Relaxed structures: CaI2 on PbBi2Te4

In the stack, the two sheets are strained by up to about 3% to share a cell.

The stack (Bi14Ca7I14Pb7Te28), relaxed in r2SCAN+rVV10:
70
Lattice="11.7876 0 0 5.8938 10.2084 0 0 0 32.6956" pbc="T T F"
Te 2.525 0.486 7.01
Te 10.104 1.944 7.01
Te 5.894 3.403 7.01
Te 13.472 4.861 7.01
Te 9.262 6.319 7.01
Te 5.052 7.778 7.01
Te 12.629 9.236 7.01
Bi 5.051 0.973 8.676
Bi 12.63 2.43 8.676
Bi 8.419 3.888 8.676
Bi 4.211 5.348 8.676
Bi 11.788 6.806 8.676
Bi 7.578 8.264 8.677
Bi 15.156 9.723 8.676
Te 0 0 10.709
Te 7.578 1.458 10.709
Te 3.367 2.917 10.709
Te 10.946 4.375 10.709
Te 6.736 5.834 10.709
Te 14.313 7.292 10.709
Te 10.103 8.75 10.709
Pb 2.527 0.486 12.666
Pb 10.103 1.945 12.666
Pb 5.894 3.402 12.667
Pb 13.472 4.861 12.665
Pb 9.261 6.319 12.665
Pb 5.051 7.777 12.666
Pb 12.63 9.237 12.665
Te 5.05 0.973 14.62
Te 12.629 2.431 14.623
Te 8.421 3.888 14.62
Te 4.211 5.349 14.622
Te 11.787 6.805 14.625
Te 7.578 8.264 14.623
Te 15.155 9.721 14.622
Bi 0 0.001 16.648
Bi 7.579 1.459 16.659
Bi 3.368 2.917 16.656
Bi 10.948 4.377 16.656
Bi 6.734 5.833 16.654
Bi 14.311 7.292 16.654
Bi 10.105 8.747 16.654
Te 2.522 0.496 18.309
Te 10.094 1.939 18.319
Te 5.896 3.403 18.332
Te 13.469 4.86 18.331
Te 9.268 6.325 18.324
Te 5.059 7.77 18.308
Te 12.631 9.236 18.33
I 7.048 1.145 22.124
I 11.265 2.605 22.139
I 3.679 4.058 22.126
I 7.88 5.514 22.133
I 12.096 6.974 22.123
I 16.301 8.442 22.153
I 8.734 9.882 22.152
Ca 0.31 0.171 23.924
Ca 4.521 1.629 23.921
Ca 8.729 3.086 23.92
Ca 12.94 4.546 23.92
Ca 5.361 6.002 23.921
Ca 9.572 7.46 23.922
Ca 13.779 8.921 23.921
I 9.571 0.657 25.706
I 1.995 2.115 25.705
I 6.204 3.572 25.705
I 10.413 5.031 25.705
I 14.623 6.489 25.705
I 7.045 7.947 25.705
I 11.257 9.406 25.705
